Relaxed crystal structures

CuFeO3 (Pmma), relaxed in r2SCAN+U:
{"group": "Pmma", "cell": {"a": 7.076, "b": 2.801, "c": 5.468}, "sites": [["Fe", "2a", 0, 0, 0], ["Cu", "2c", 0, 0, 0.5], ["O", "2e", 0.25, 0, 0.0724], ["O", "4j", 0.9569, 0.5, 0.2735]]}

CuFeO3 (R-3), relaxed in HSE06:
{"group": "R-3", "cell": {"a": 4.97, "c": 13.579}, "sites": [["Cu", "6c", 0, 0, 0.1544], ["Fe", "6c", 0, 0, 0.3579], ["O", "18f", 0.0033, 0.3065, 0.7508]]}
